Relaxed point defects in MoO3 (Pnma)

Each is one defect in a periodic cell, named by the atoms that it adds and removes. Nearby atoms may have rearranged, and its site needn't be the most stable one. Unless it was free, the lattice is the bulk crystal's, which may come from another functional.

One interstitial Cu atom (CuMo32O96, charge +3), loosely relaxed in r2SCAN+rVV10:
129
Lattice="0 7.3546 -7.8132 0 -7.3546 -7.8132 -13.7656 0 0" pbc="T T T"
O -3.951 1.055 -13.861
O -1.142 -0.882 -13.75
O -7.844 0.906 -13.668
O -6.056 -0.956 -13.598
O -12.452 0.937 -13.599
Mo -5.71 0.905 -13.628
O -10.097 -0.939 -13.535
Mo -8.448 -0.966 -13.371
Mo -1.394 -0.9 -12.034
Mo -1.38 2.767 -12.032
O -3.061 -0.866 -11.889
O -3.05 2.726 -11.926
O -5.701 -2.811 -11.789
O -5.689 0.936 -11.798
O -0.884 -2.748 -11.734
O -12.811 -0.911 -11.72
O -0.854 0.93 -11.701
O -8.178 2.749 -11.657
O -12.8 2.772 -11.7
O -10.621 -2.747 -11.58
O -8.2 -0.927 -11.65
O -10.617 0.916 -11.564
Mo -12.278 -2.744 -11.404
Mo -12.276 0.928 -11.395
Mo -5.496 -2.793 -10.068
Mo -5.474 4.586 -10.076
O -1.104 -4.572 -9.853
O -3.85 -2.886 -9.866
Mo -5.442 0.905 -9.901
O -3.792 0.918 -9.913
O -3.825 4.646 -9.891
O -7.889 -2.741 -9.766
O -5.959 -0.911 -9.817
O -1.182 -0.921 -9.844
O -7.825 0.913 -9.79
O -5.967 2.726 -9.768
O -1.211 2.787 -9.849
O -7.855 4.573 -9.771
O -6.131 -4.607 -9.73
O -12.485 -2.736 -9.674
O -12.503 0.925 -9.673
O -12.498 4.622 -9.674
O -10.085 -4.595 -9.644
O -10.077 -0.875 -9.591
O -10.06 2.736 -9.614
Mo -8.436 -4.556 -9.458
Mo -8.426 -0.898 -9.46
Mo -8.409 2.733 -9.463
Mo -1.138 -4.548 -8.141
Mo -1.418 -0.878 -8.127
Mo -1.437 2.775 -8.131
Mo -1.275 6.454 -8.128
O -3.08 -0.912 -7.983
O -3.099 2.755 -7.971
Cu -3.935 -6.208 -7.873
O -2.844 -4.746 -7.853
O -5.761 -2.741 -7.899
O -5.678 0.883 -7.929
O -5.729 4.618 -7.898
O -2.958 6.681 -7.913
O -5.74 -6.579 -7.766
O -0.728 -6.416 -7.834
O -12.778 -4.569 -7.816
O -0.837 -2.735 -7.811
O -12.797 -0.895 -7.805
O -0.903 0.938 -7.831
O -12.835 2.773 -7.831
O -0.908 4.621 -7.813
O -12.793 6.43 -7.8
O -10.566 -6.443 -7.678
O -8.222 -4.599 -7.732
O -10.558 -2.712 -7.66
O -8.148 -0.895 -7.74
O -10.612 0.96 -7.653
O -8.152 2.728 -7.741
O -10.592 4.557 -7.651
O -8.175 6.417 -7.733
Mo -12.225 -6.443 -7.501
Mo -12.215 -2.697 -7.502
Mo -12.27 0.947 -7.504
Mo -12.25 4.574 -7.501
Mo -5.514 -2.75 -6.175
Mo -5.475 0.909 -6.169
Mo -5.485 4.579 -6.174
O -3.862 -2.81 -6.036
O -1.219 -0.912 -5.963
O -3.829 0.906 -5.986
O -1.206 2.772 -5.974
O -3.833 4.634 -6.026
O -6.11 -4.589 -5.888
O -1.072 -4.587 -5.922
O -7.895 -2.741 -5.857
O -7.805 0.915 -5.851
O -5.984 2.731 -5.884
O -7.874 4.573 -5.86
O -12.466 -2.738 -5.789
O -5.996 -0.909 -5.834
O -12.516 0.95 -5.786
O -12.5 4.588 -5.784
O -10.102 -4.589 -5.704
O -10.063 -0.871 -5.714
O -10.057 2.727 -5.697
Mo -8.45 -4.564 -5.561
Mo -8.415 -0.902 -5.548
Mo -8.407 2.738 -5.549
Mo -1.383 2.766 -4.25
Mo -1.392 -0.904 -4.234
O -5.701 -2.797 -3.983
O -3.047 -0.864 -4.001
O -5.648 0.94 -3.984
O -3.036 2.721 -4.024
O -0.878 -2.736 -3.908
O -12.82 -0.908 -3.915
O -0.853 0.932 -3.921
O -12.819 2.772 -3.896
O -10.618 -2.738 -3.754
O -8.179 -0.905 -3.818
O -10.619 0.918 -3.776
O -8.159 2.732 -3.822
Mo -12.277 -2.746 -3.586
Mo -12.276 0.927 -3.598
Mo -5.745 0.911 -2.287
O -6.057 -0.922 -2.001
O -1.135 -0.9 -2.029
O -12.471 0.924 -1.869
O -7.81 0.908 -1.929
O -4.017 1.071 -1.869
O -10.073 -0.943 -1.794
Mo -8.424 -0.973 -1.644

One interstitial Cu atom (CuMo32O96, charge -1), loosely relaxed in r2SCAN+rVV10:
129
Lattice="0 7.3546 -7.8132 0 -7.3546 -7.8132 -13.7656 0 0" pbc="T T T"
O -6.056 -0.927 -13.781
O -1.196 -0.918 -13.742
O -7.856 0.907 -13.683
O -3.825 0.888 -13.72
O -10.038 -0.93 -13.568
O -12.492 0.913 -13.603
Mo -5.488 0.882 -13.539
Mo -8.374 -0.933 -13.407
Mo -1.422 -0.924 -12.013
Mo -1.413 2.751 -12.012
O -3.07 2.74 -11.866
O -5.684 -2.693 -11.828
O -3.074 -0.932 -11.837
O -0.876 -2.762 -11.722
O -12.816 -0.926 -11.728
O -8.146 -0.937 -11.683
O -5.668 0.832 -11.746
O -0.88 0.91 -11.705
O -12.819 2.75 -11.717
O -8.18 2.743 -11.673
O -10.63 -2.767 -11.607
O -10.633 0.917 -11.587
Mo -12.283 -2.764 -11.425
Mo -12.287 0.911 -11.417
Mo -5.502 -2.744 -10.062
Mo -5.441 4.576 -9.957
O -6.074 -4.587 -9.901
O -1.139 -4.595 -9.852
O -3.836 -2.779 -9.891
O -3.778 4.582 -9.888
O -7.857 -2.763 -9.791
O -1.192 -0.933 -9.833
O -7.847 0.905 -9.781
O -3.782 0.896 -9.819
O -6.011 2.736 -9.832
O -1.205 2.754 -9.836
O -7.856 4.582 -9.795
O -10.026 -4.6 -9.659
O -12.496 -2.76 -9.696
O -10.032 -0.922 -9.677
O -6.043 -0.945 -9.739
O -12.517 0.91 -9.69
Mo -5.439 0.909 -9.674
O -12.518 4.593 -9.692
O -10.029 2.746 -9.647
Mo -8.362 -4.613 -9.497
Mo -8.372 -0.928 -9.491
Mo -8.365 2.747 -9.5
Mo -1.259 -4.599 -8.124
Mo -1.418 -0.926 -8.104
Mo -1.435 2.754 -8.109
Mo -1.418 6.43 -8.108
O -5.661 -6.339 -7.931
O -2.94 -4.582 -7.892
O -3.07 -0.975 -7.929
O -3.088 2.757 -7.939
O -5.669 4.568 -7.926
O -3.071 6.462 -7.944
O -0.827 -6.453 -7.807
O -12.803 -4.603 -7.818
O -8.135 -4.611 -7.772
Cu -4.748 -4.624 -7.848
O -5.663 -2.887 -7.819
O -0.817 -2.748 -7.802
O -12.8 -0.917 -7.816
O -8.174 -0.928 -7.764
O -5.652 0.936 -7.843
O -0.9 0.914 -7.809
O -8.129 2.747 -7.776
O -12.831 2.751 -7.828
O -0.895 4.593 -7.806
O -12.805 6.42 -7.816
O -8.17 6.43 -7.779
O -10.614 -6.455 -7.698
O -10.61 -2.754 -7.692
O -10.629 0.927 -7.684
O -10.631 4.578 -7.687
Mo -12.266 -6.461 -7.514
Mo -12.264 -2.746 -7.512
Mo -12.283 0.922 -7.516
Mo -12.284 4.581 -7.517
Mo -5.459 4.586 -6.13
O -3.799 4.598 -5.992
O -1.142 -4.605 -5.917
O -7.875 -2.763 -5.877
Mo -5.461 -2.726 -5.944
O -3.792 -2.721 -5.875
O -6.033 -0.919 -5.922
O -1.19 -0.925 -5.928
O -7.859 0.916 -5.881
Mo -5.429 0.926 -5.856
O -3.768 0.919 -5.927
O -6.016 2.774 -5.89
O -1.198 2.751 -5.942
O -7.856 4.59 -5.907
O -10.034 -4.609 -5.778
O -6.054 -4.615 -5.798
O -12.492 -2.763 -5.788
O -12.518 0.922 -5.791
O -10.033 2.751 -5.78
O -12.517 4.583 -5.791
O -10.042 -0.913 -5.744
Mo -8.373 -4.601 -5.588
Mo -8.378 -0.919 -5.591
Mo -8.372 2.752 -5.6
Mo -1.417 -0.923 -4.199
Mo -1.412 2.755 -4.214
O -5.702 -2.737 -3.969
O -3.068 -0.919 -4.023
O -5.681 0.891 -3.977
O -3.063 2.765 -4.022
O -0.88 -2.761 -3.897
O -12.815 -0.925 -3.914
O -8.147 -0.928 -3.868
O -0.879 0.918 -3.904
O -12.819 2.752 -3.914
O -8.174 2.764 -3.875
O -10.634 -2.774 -3.776
O -10.632 0.92 -3.788
Mo -12.289 -2.766 -3.605
Mo -12.285 0.913 -3.611
O -3.781 0.897 -2.097
O -6.027 -0.937 -1.986
O -1.184 -0.923 -2.022
O -7.875 0.905 -1.99
Mo -5.451 0.877 -2.042
O -10.037 -0.942 -1.867
O -12.503 0.911 -1.883
Mo -8.375 -0.933 -1.691

One interstitial Cu atom (CuMo32O96, atomic moments summing to 0.9 μB), loosely relaxed in r2SCAN+rVV10:
129
Lattice="0 7.3546 -7.8132 0 -7.3546 -7.8132 -13.7656 0 0" pbc="T T T"
Mo -5.45 0.904 -13.788
O -6.017 -0.939 -13.749
O -1.199 -0.917 -13.75
O -7.86 0.913 -13.659
O -3.784 0.898 -13.715
O -12.507 0.917 -13.596
O -10.031 -0.934 -13.538
Mo -8.372 -0.925 -13.38
Mo -1.422 -0.921 -12.023
Mo -1.418 2.758 -12.019
O -3.076 -0.939 -11.851
O -3.076 2.756 -11.863
O -5.694 -2.73 -11.827
O -5.694 0.847 -11.777
O -0.883 -2.762 -11.724
O -12.826 -0.922 -11.721
O -8.138 -0.94 -11.655
O -0.891 0.915 -11.712
O -12.827 2.756 -11.716
O -10.637 -2.765 -11.588
O -10.64 0.92 -11.577
O -8.179 2.76 -11.642
Mo -12.292 -2.76 -11.415
Mo -12.296 0.917 -11.41
Mo -5.498 -2.708 -10.089
Mo -5.432 0.927 -9.99
Mo -5.432 4.589 -9.988
O -3.833 -2.733 -9.917
O -3.772 0.916 -9.909
O -5.99 2.757 -9.86
O -3.772 4.6 -9.907
O -6.011 -4.596 -9.825
O -1.148 -4.594 -9.847
O -7.827 -2.762 -9.77
O -6.021 -0.925 -9.759
O -1.197 -0.93 -9.839
O -7.848 0.917 -9.776
O -1.199 2.76 -9.845
O -7.848 4.597 -9.772
O -12.509 -2.759 -9.688
O -12.525 0.916 -9.685
O -12.525 4.598 -9.686
O -10.023 -4.597 -9.627
O -10.031 -0.923 -9.647
O -10.037 2.757 -9.617
Mo -8.365 -4.598 -9.469
Mo -8.374 -0.914 -9.474
Mo -8.377 2.756 -9.479
Mo -1.293 -4.596 -8.125
Mo -1.423 -0.918 -8.114
Mo -1.434 2.759 -8.121
Mo -1.423 6.434 -8.114
Cu -4.817 -4.587 -8.021
O -3.091 2.759 -7.963
O -2.982 -4.597 -7.925
O -3.079 -0.951 -7.947
O -5.669 0.947 -7.93
O -5.669 4.57 -7.93
O -3.079 6.464 -7.948
O -0.847 -6.443 -7.81
O -5.67 -6.339 -7.811
O -12.825 -4.598 -7.812
O -5.675 -2.846 -7.81
O -0.848 -2.75 -7.806
O -12.814 -0.915 -7.812
O -0.902 0.919 -7.815
O -12.837 2.757 -7.819
O -8.124 2.756 -7.758
O -0.901 4.598 -7.811
O -12.814 6.427 -7.811
O -10.623 -6.44 -7.677
O -8.126 -4.599 -7.744
O -10.623 -2.754 -7.677
O -8.159 -0.921 -7.749
O -10.636 0.93 -7.674
O -10.635 4.584 -7.674
O -8.158 6.44 -7.749
Mo -12.278 -6.452 -7.505
Mo -12.278 -2.744 -7.505
Mo -12.291 0.925 -7.508
Mo -12.291 4.587 -7.508
Mo -5.458 0.925 -6.163
Mo -5.458 4.592 -6.162
Mo -5.45 -2.74 -5.972
O -3.801 0.919 -6.008
O -3.801 4.597 -6.009
O -1.17 -4.6 -5.926
O -3.785 -2.734 -5.903
O -6.017 -0.897 -5.934
O -1.198 -0.918 -5.937
O -7.832 0.922 -5.879
O -6.006 2.759 -5.897
O -1.212 2.755 -5.948
O -7.832 4.592 -5.883
O -6.031 -4.596 -5.751
O -12.507 -2.758 -5.782
O -7.86 -2.753 -5.85
O -12.522 0.925 -5.784
O -12.522 4.589 -5.784
O -10.032 -4.598 -5.747
O -10.031 -0.906 -5.725
O -10.016 2.757 -5.74
Mo -8.375 -4.598 -5.558
Mo -8.373 -0.916 -5.567
Mo -8.358 2.757 -5.571
Mo -1.421 -0.916 -4.21
Mo -1.415 2.758 -4.222
O -5.693 -2.685 -3.963
O -3.076 -0.897 -4.038
O -5.695 0.894 -4.016
O -3.069 2.756 -4.024
O -0.891 -2.753 -3.903
O -12.825 -0.919 -3.908
O -0.882 0.923 -3.907
O -12.828 2.756 -3.909
O -10.64 -2.76 -3.764
O -8.139 -0.903 -3.842
O -10.636 0.925 -3.775
O -8.139 2.76 -3.843
Mo -12.296 -2.759 -3.597
Mo -12.291 0.918 -3.601
Mo -5.497 0.872 -2.278
O -3.833 0.897 -2.106
O -1.196 -0.916 -2.026
O -7.826 0.921 -1.961
O -6.02 -0.911 -1.947
O -12.508 0.918 -1.874
O -10.031 -0.917 -1.833
Mo -8.373 -0.926 -1.661

One interstitial Cu atom (CuMo32O96, charge +2, atomic moments summing to 1 μB), loosely relaxed in r2SCAN+rVV10:
129
Lattice="0 7.3546 -7.8132 0 -7.3546 -7.8132 -13.7656 0 0" pbc="T T T"
Mo -5.37 0.891 -13.987
O -1.273 -0.914 -13.762
O -3.718 0.92 -13.813
O -5.914 -0.925 -13.678
O -7.698 0.934 -13.653
O -12.637 0.92 -13.592
O -9.939 -0.857 -13.547
Mo -8.287 -0.92 -13.366
Mo -1.491 -0.919 -12.034
Mo -1.494 2.758 -12.025
O -3.147 -0.914 -11.866
O -5.591 -2.744 -11.802
O -5.615 0.933 -11.798
O -3.149 2.757 -11.849
O -0.959 -2.755 -11.729
O -12.891 -0.911 -11.713
O -0.951 0.919 -11.715
O -12.911 2.758 -11.704
O -8.068 -0.903 -11.643
O -10.723 0.956 -11.599
O -8.09 2.761 -11.578
O -10.709 -2.763 -11.55
Mo -12.372 -2.758 -11.408
Mo -12.377 0.922 -11.383
Mo -5.347 -2.734 -10.081
Mo -5.38 0.93 -10.071
Mo -5.38 4.588 -10.071
O -3.694 -2.747 -9.919
O -3.727 0.94 -9.912
O -3.727 4.575 -9.911
O -5.909 -4.596 -9.799
O -1.297 -4.594 -9.843
O -7.714 -2.749 -9.812
O -5.907 -0.91 -9.766
O -1.282 -0.913 -9.839
O -5.953 2.758 -9.757
O -1.256 2.76 -9.839
O -12.636 -2.761 -9.692
O -12.565 0.914 -9.657
O -7.773 0.927 -9.737
O -12.565 4.602 -9.658
O -7.772 4.589 -9.732
O -9.875 -4.595 -9.648
Mo -8.134 -4.596 -9.629
O -9.937 -0.938 -9.614
O -9.942 2.757 -9.58
Mo -8.282 -0.91 -9.459
Mo -8.291 2.758 -9.397
Mo -1.526 -4.596 -8.126
Mo -1.527 -0.888 -8.121
Mo -1.505 2.759 -8.12
Mo -1.526 6.405 -8.122
O -3.183 -4.596 -7.953
O -3.183 -0.898 -7.963
O -3.161 2.759 -7.971
O -3.183 6.412 -7.964
O -5.593 -6.429 -7.899
O -5.593 -2.765 -7.898
O -5.625 0.929 -7.887
O -5.626 4.587 -7.888
O -0.967 -6.445 -7.819
O -12.992 -4.596 -7.802
O -7.98 -4.598 -7.843
O -0.968 -2.747 -7.815
O -12.912 -0.913 -7.809
O -0.961 0.925 -7.81
O -12.867 2.758 -7.8
O -0.96 4.592 -7.806
O -12.911 6.429 -7.809
O -10.824 -6.339 -7.723
Cu -10.019 -4.594 -7.703
O -10.824 -2.85 -7.722
O -8.05 -0.961 -7.735
O -8.067 2.755 -7.671
O -8.05 6.482 -7.735
O -10.685 0.91 -7.645
O -10.684 4.606 -7.645
Mo -12.526 -6.464 -7.495
Mo -12.527 -2.728 -7.494
Mo -12.343 0.934 -7.496
Mo -12.343 4.582 -7.496
Mo -5.37 -2.73 -6.173
Mo -5.373 0.934 -6.166
Mo -5.373 4.583 -6.167
O -3.717 -2.758 -6
O -3.719 0.937 -6.02
O -3.719 4.579 -6.021
O -5.964 -4.596 -5.861
O -1.288 -4.599 -5.94
O -5.913 -0.913 -5.865
O -1.274 -0.92 -5.949
O -7.79 0.917 -5.853
O -1.26 2.755 -5.95
O -7.791 4.598 -5.858
O -9.795 -4.597 -5.826
O -12.637 -2.757 -5.777
O -7.698 -2.773 -5.844
O -12.581 0.912 -5.777
O -5.933 2.759 -5.846
O -12.581 4.606 -5.777
O -9.939 -0.98 -5.731
O -9.97 2.758 -5.694
Mo -8.286 -0.92 -5.552
Mo -8.315 2.758 -5.59
Mo -8.086 -4.596 -5.464
Mo -1.491 -0.918 -4.221
Mo -1.487 2.758 -4.227
O -3.148 -0.923 -4.053
O -3.144 2.757 -4.061
O -5.614 -2.773 -3.984
O -5.592 0.905 -3.99
O -0.951 -2.756 -3.906
O -12.891 -0.927 -3.9
O -0.958 0.917 -3.912
O -12.898 2.758 -3.914
O -10.723 -2.792 -3.787
O -8.067 -0.938 -3.829
O -8.037 2.76 -3.838
O -10.709 0.926 -3.736
Mo -12.377 -2.76 -3.571
Mo -12.371 0.919 -3.595
Mo -5.348 0.897 -2.269
O -3.695 0.909 -2.107
O -5.907 -0.927 -1.954
O -1.281 -0.931 -2.026
O -7.715 0.912 -2.001
O -12.636 0.925 -1.879
O -9.936 -0.901 -1.802
Mo -8.281 -0.928 -1.646

One interstitial Cu atom (CuMo32O96, charge +3), loosely relaxed in HSE06:
129
Lattice="0 7.3546 -7.8132 0 -7.3546 -7.8132 -13.7656 0 0" pbc="T T T"
O -3.976 1.055 -13.872
O -1.135 -0.88 -13.746
O -7.818 0.907 -13.656
O -6.051 -0.941 -13.602
O -12.467 0.936 -13.601
Mo -5.714 0.903 -13.639
O -10.039 -0.936 -13.525
Mo -8.411 -0.966 -13.353
Mo -1.362 -0.902 -12.053
Mo -1.352 2.769 -12.048
O -3.007 -0.877 -11.895
O -2.999 2.739 -11.922
O -5.705 -2.807 -11.787
O -5.688 0.932 -11.814
O -0.871 -2.749 -11.748
O -12.829 -0.91 -11.699
O -8.19 -0.929 -11.654
O -0.848 0.93 -11.711
O -12.822 2.774 -11.682
O -8.163 2.753 -11.66
O -10.682 -2.748 -11.568
O -10.681 0.921 -11.553
Mo -12.317 -2.745 -11.382
Mo -12.317 0.93 -11.371
Mo -5.526 -2.789 -10.087
Mo -5.505 4.584 -10.097
O -3.903 -2.88 -9.873
Mo -5.47 0.904 -9.943
O -3.842 0.914 -9.918
O -3.879 4.648 -9.907
O -6.13 -4.61 -9.754
O -1.102 -4.572 -9.845
O -7.868 -2.738 -9.751
O -5.966 -0.904 -9.827
O -1.178 -0.923 -9.84
O -7.815 0.914 -9.781
O -5.97 2.719 -9.782
O -1.202 2.791 -9.844
O -7.834 4.572 -9.756
O -12.504 -2.74 -9.675
O -12.517 0.926 -9.672
O -12.513 4.622 -9.673
O -10.018 -4.595 -9.639
O -10.023 -0.879 -9.58
O -10.004 2.738 -9.603
Mo -8.392 -4.553 -9.439
Mo -8.393 -0.896 -9.441
Mo -8.376 2.731 -9.444
Mo -1.139 -4.551 -8.158
Mo -1.388 -0.88 -8.145
Mo -1.407 2.776 -8.148
Mo -1.257 6.451 -8.146
O -3.028 -0.914 -7.989
O -3.047 2.758 -7.98
O -0.719 -6.416 -7.854
Cu -3.958 -6.212 -7.869
O -2.819 -4.768 -7.865
O -5.761 -2.749 -7.894
O -5.687 0.886 -7.946
O -5.73 4.625 -7.893
O -2.914 6.669 -7.915
O -5.736 -6.576 -7.757
O -12.81 -4.571 -7.802
O -0.839 -2.747 -7.828
O -12.819 -0.897 -7.791
O -0.896 0.937 -7.846
O -12.851 2.774 -7.812
O -0.896 4.625 -7.827
O -12.816 6.431 -7.787
O -10.629 -6.441 -7.67
O -8.206 -4.599 -7.736
O -8.139 -0.894 -7.744
O -8.144 2.728 -7.745
O -8.152 6.419 -7.736
O -10.624 -2.717 -7.65
O -10.674 0.954 -7.641
O -10.654 4.566 -7.642
Mo -12.266 -6.443 -7.48
Mo -12.26 -2.7 -7.482
Mo -12.31 0.946 -7.484
Mo -12.29 4.577 -7.479
Mo -5.543 -2.747 -6.192
Mo -5.51 0.909 -6.213
Mo -5.515 4.575 -6.191
O -3.912 -2.807 -6.041
O -1.213 -0.913 -5.962
O -3.887 0.91 -6.01
O -1.203 2.773 -5.973
O -3.886 4.626 -6.029
O -6.107 -4.602 -5.891
O -1.079 -4.59 -5.918
O -6.004 -0.908 -5.857
O -5.994 2.732 -5.906
O -12.483 -2.738 -5.79
O -7.875 -2.74 -5.845
O -12.531 0.948 -5.787
O -7.792 0.916 -5.839
O -12.512 4.59 -5.784
O -7.856 4.575 -5.848
O -10.042 -4.59 -5.691
O -10.006 -0.874 -5.704
O -9.998 2.73 -5.689
Mo -8.411 -4.561 -5.543
Mo -8.379 -0.901 -5.529
Mo -8.37 2.739 -5.531
Mo -1.361 -0.904 -4.256
Mo -1.352 2.767 -4.27
O -5.707 -2.796 -3.981
O -2.993 -0.867 -4.014
O -5.647 0.942 -3.986
O -2.982 2.727 -4.029
O -0.867 -2.734 -3.922
O -12.838 -0.906 -3.898
O -0.845 0.933 -3.937
O -12.838 2.772 -3.884
O -8.164 -0.905 -3.821
O -10.678 0.921 -3.771
O -8.142 2.735 -3.827
O -10.68 -2.74 -3.743
Mo -12.317 -2.744 -3.562
Mo -12.312 0.929 -3.577
Mo -5.75 0.91 -2.315
O -6.056 -0.916 -2.021
O -1.133 -0.902 -2.024
O -12.483 0.926 -1.873
O -7.778 0.909 -1.924
O -4.055 1.063 -1.852
O -10.006 -0.939 -1.784
Mo -8.378 -0.973 -1.624

One interstitial Cu atom (CuMo32O96, charge +2, atomic moments summing to 1 μB), loosely relaxed in HSE06:
129
Lattice="0 7.3546 -7.8132 0 -7.3546 -7.8132 -13.7656 0 0" pbc="T T T"
Mo -5.409 0.886 -14.009
O -1.261 -0.911 -13.762
O -3.779 0.92 -13.824
O -5.93 -0.927 -13.691
O -12.647 0.919 -13.596
O -7.689 0.937 -13.634
O -9.881 -0.859 -13.538
Mo -8.252 -0.922 -13.345
Mo -1.456 -0.919 -12.057
Mo -1.459 2.758 -12.046
O -3.09 -0.917 -11.877
O -3.093 2.759 -11.858
O -5.603 -2.744 -11.802
O -5.626 0.937 -11.797
O -0.943 -2.754 -11.744
O -12.904 -0.91 -11.698
O -0.937 0.919 -11.73
O -12.924 2.757 -11.688
O -8.062 -0.906 -11.644
O -10.78 0.956 -11.589
O -8.08 2.763 -11.581
O -10.766 -2.762 -11.54
Mo -12.406 -2.757 -11.387
Mo -12.41 0.922 -11.359
Mo -5.382 -2.729 -10.104
Mo -5.416 0.93 -10.092
Mo -5.416 4.586 -10.092
O -3.75 -2.746 -9.932
O -3.785 0.94 -9.921
O -3.785 4.576 -9.924
O -5.929 -4.596 -9.815
O -1.284 -4.594 -9.84
O -7.703 -2.756 -9.799
O -5.922 -0.908 -9.783
O -1.272 -0.912 -9.837
O -5.968 2.758 -9.77
O -1.247 2.761 -9.838
O -12.644 -2.761 -9.692
O -12.572 0.912 -9.655
O -7.761 0.927 -9.723
O -12.572 4.604 -9.657
O -7.76 4.59 -9.715
O -9.827 -4.595 -9.644
Mo -8.116 -4.596 -9.595
O -9.879 -0.939 -9.603
O -9.886 2.759 -9.572
Mo -8.246 -0.91 -9.439
Mo -8.256 2.758 -9.375
Mo -1.488 -4.596 -8.146
Mo -1.492 -0.883 -8.142
Mo -1.47 2.759 -8.14
Mo -1.491 6.4 -8.142
O -3.123 -4.599 -7.962
O -3.127 -0.896 -7.974
O -3.105 2.756 -7.981
O -3.126 6.415 -7.974
O -5.608 -6.43 -7.898
O -5.604 -2.763 -7.898
O -5.637 0.929 -7.887
O -5.634 4.586 -7.888
O -0.942 -6.446 -7.833
O -12.996 -4.596 -7.778
O -7.965 -4.599 -7.848
O -0.944 -2.746 -7.828
O -12.925 -0.919 -7.79
O -0.945 0.927 -7.824
O -12.877 2.759 -7.783
O -0.947 4.591 -7.82
O -12.924 6.435 -7.792
O -10.869 -6.346 -7.72
Cu -10.021 -4.595 -7.704
O -10.868 -2.843 -7.719
O -8.038 -0.962 -7.738
O -8.064 2.753 -7.668
O -8.039 6.485 -7.738
O -10.741 0.906 -7.634
O -10.741 4.611 -7.635
Mo -12.543 -6.467 -7.472
Mo -12.543 -2.726 -7.471
Mo -12.378 0.934 -7.474
Mo -12.377 4.583 -7.474
Mo -5.408 -2.725 -6.196
Mo -5.41 0.935 -6.189
Mo -5.41 4.582 -6.189
O -3.778 -2.759 -6.007
O -3.777 0.937 -6.034
O -3.777 4.578 -6.03
O -5.989 -4.596 -5.876
O -1.276 -4.6 -5.939
O -5.929 -0.911 -5.878
O -1.261 -0.921 -5.949
O -5.947 2.759 -5.861
O -1.249 2.755 -5.95
O -9.749 -4.596 -5.829
O -12.647 -2.757 -5.781
O -7.689 -2.775 -5.827
O -12.59 0.911 -5.778
O -7.777 0.919 -5.838
O -12.589 4.607 -5.778
O -7.779 4.597 -5.846
O -9.881 -0.978 -5.725
O -9.915 2.757 -5.678
Mo -8.281 2.758 -5.56
Mo -8.251 -0.917 -5.531
Mo -8.074 -4.596 -5.445
Mo -1.456 -0.919 -4.244
Mo -1.452 2.758 -4.25
O -3.09 -0.926 -4.063
O -3.087 2.76 -4.072
O -5.629 -2.776 -3.983
O -5.6 0.906 -3.989
O -0.935 -2.757 -3.921
O -12.904 -0.927 -3.885
O -0.945 0.916 -3.927
O -12.911 2.758 -3.9
O -10.78 -2.794 -3.777
O -8.06 -0.938 -3.83
O -8.029 2.761 -3.832
O -10.765 0.925 -3.728
Mo -12.405 0.919 -3.574
Mo -12.41 -2.76 -3.547
Mo -5.383 0.891 -2.291
O -3.751 0.907 -2.115
O -5.922 -0.929 -1.97
O -1.271 -0.933 -2.024
O -7.704 0.918 -1.992
O -12.643 0.925 -1.879
O -9.879 -0.901 -1.791
Mo -8.246 -0.927 -1.626
